Relaxed structures from a DFT study of the gas-phase ligand exchange Ir(acac)(CO)2 + AlH(CH3)2 → IrH(CO)2 + Al(acac)(CH3)2; acac: acetylacetonate

They can include metastable forms and fragments. Learned potentials proposed many of the starting structures.

The products' complex (1 Al, 9 C, 14 H, 1 Ir and 4 O atoms, singlet), relaxed in ωB97X-D3(BJ):
29
pbc="F F F"
Ir 1.737 -0.006 1.363
C 0.557 -3.017 -0.357
H -0.321 -3.648 -0.577
H 1.283 -3.144 -1.17
H 0.998 -3.326 0.598
C 0.082 -1.594 -0.319
O -0.136 -1.028 -1.425
C -0.239 -0.984 0.955
H -0.256 -1.661 1.815
C -1.119 0.151 1.028
C -1.81 0.477 2.322
H -1.764 1.558 2.508
H -2.87 0.203 2.202
H -1.389 -0.072 3.173
O -1.408 0.874 0.033
C 3.504 0.533 1.435
O 4.606 0.845 1.45
C 1.186 1.174 2.754
O 0.926 1.893 3.608
Al -0.699 0.733 -1.694
C -2.181 0.712 -2.958
H -1.841 0.458 -3.977
H -2.673 1.697 -3.025
H -2.958 -0.022 -2.683
C 0.868 1.88 -1.802
H 1.457 1.689 -2.715
H 0.597 2.95 -1.807
H 1.536 1.712 -0.938
H 2.33 -1.037 0.204

The products' complex (1 Al, 9 C, 14 H, 1 Ir and 4 O atoms, singlet), relaxed in ωB97X-D3(BJ):
29
pbc="F F F"
Ir 0.482 0.581 -2.048
C -0.02 -3.583 -0.931
H -0.666 -4.223 -0.317
H -0.222 -3.758 -1.999
H 1.033 -3.853 -0.751
C -0.185 -2.113 -0.626
O 0.495 -1.359 -1.382
C -1.059 -1.752 0.428
H -1.647 -2.581 0.82
C -1.257 -0.539 1.103
C -2.325 -0.477 2.167
H -1.857 -0.203 3.125
H -3.028 0.33 1.908
H -2.874 -1.421 2.28
O -0.622 0.556 0.947
C -1.473 0.738 -1.961
O -2.59 0.924 -1.844
C 0.739 2.287 -2.693
O 0.922 3.346 -3.084
Al 0.894 1.335 0.284
C 2.419 0.383 1.058
H 2.385 -0.695 0.828
H 2.446 0.49 2.158
H 3.377 0.768 0.668
C 0.665 3.275 0.428
H 0.664 3.588 1.487
H 1.48 3.827 -0.071
H -0.284 3.622 -0.015
H 2.109 0.508 -1.965
